Cubic K3MoSe4 from first principles

This crystal was derived from K3MoS4 (I-43m; itself a constructed crystal) by replacing S by Se.

Method
We optimised the atoms and lattice with plane-wave r2SCAN in VASP, keeping the symmetry. For comparison we relaxed it with PBEsol (VASP).

Computing times, on virtual CPUs of a shared Intel Xeon server
Method | k-points | One run
r2SCAN (VASP) | 7×7×7 | not given
r2SCAN (GPAW) | 7×7×7 | 6.9 min on 8 CPUs
PBEsol (VASP) | 7×7×7 | not given
v2-sregTM (VASP) | 7×7×7 | not given
PBEsol+DMFT (w2dynamics) | 6×6×6 | not given
One run is the wall time to compute the 8-atom cell from scratch, at fixed geometry with those k-points, plus any analysis of its bands, orbitals and charges, which differs between methods. DMFT's k-points and times are for primitive cells, which can have fewer atoms, and one run covers its bands and all the iterations of its loop.

r2SCAN tends to overstate a metal's moments. The density of states is a broadened average over interpolated bands, and can be 20% or more from the value at the Fermi level itself. Bulk K3MoSe4 was computed with parallel spins. At its relaxed geometry under PBEsol, one antiparallel start ends about 30 meV per magnetic atom higher, and no other order was tried. That test may not hold for r2SCAN, which finds much larger moments.

Structure
data_K3MoSe4
_symmetry_space_group_name_H-M 'I-43m'
_symmetry_Int_Tables_number 217
_cell_length_a 7.981
_cell_length_b 7.981
_cell_length_c 7.981
_cell_angle_alpha 90
_cell_angle_beta 90
_cell_angle_gamma 90
loop_
_atom_site_label
_atom_site_fract_x
_atom_site_fract_y
_atom_site_fract_z
Se1 0.3281 0.3281 0.3281
K1 0 0 0.5
Mo1 0 0 0

Properties
Method | Formation energy (eV/atom) | Spin moment per atom (μB) | Volume per atom (Å³) | Density of states at E_F (states/eV per atom)
r2SCAN | −1.052 | 0.13 | 31.78 | 0.45
PBEsol | −0.816 | 0.10 | 30.59 | 0.53

It has no band gap in r2SCAN, and the states at the Fermi level are mainly Mo d and Se p. The hybrid HSE06 in the program VASP has no result, as it failed a test of convergence. Dynamical mean-field theory (PBEsol+DMFT in w2dynamics; U = 3.7 eV and J = 0.53 eV on Mo d; a static U of 3 eV on Se p) describes the paramagnet at 600 K. Such results depend on U and J, and some true Mott insulators stay metals. The paramagnet is a metal whose quasiparticles are damped, so its mass enhancement is rough. It has a mass enhancement of 1.6 and unscreened d moments of up to 0.8 μB.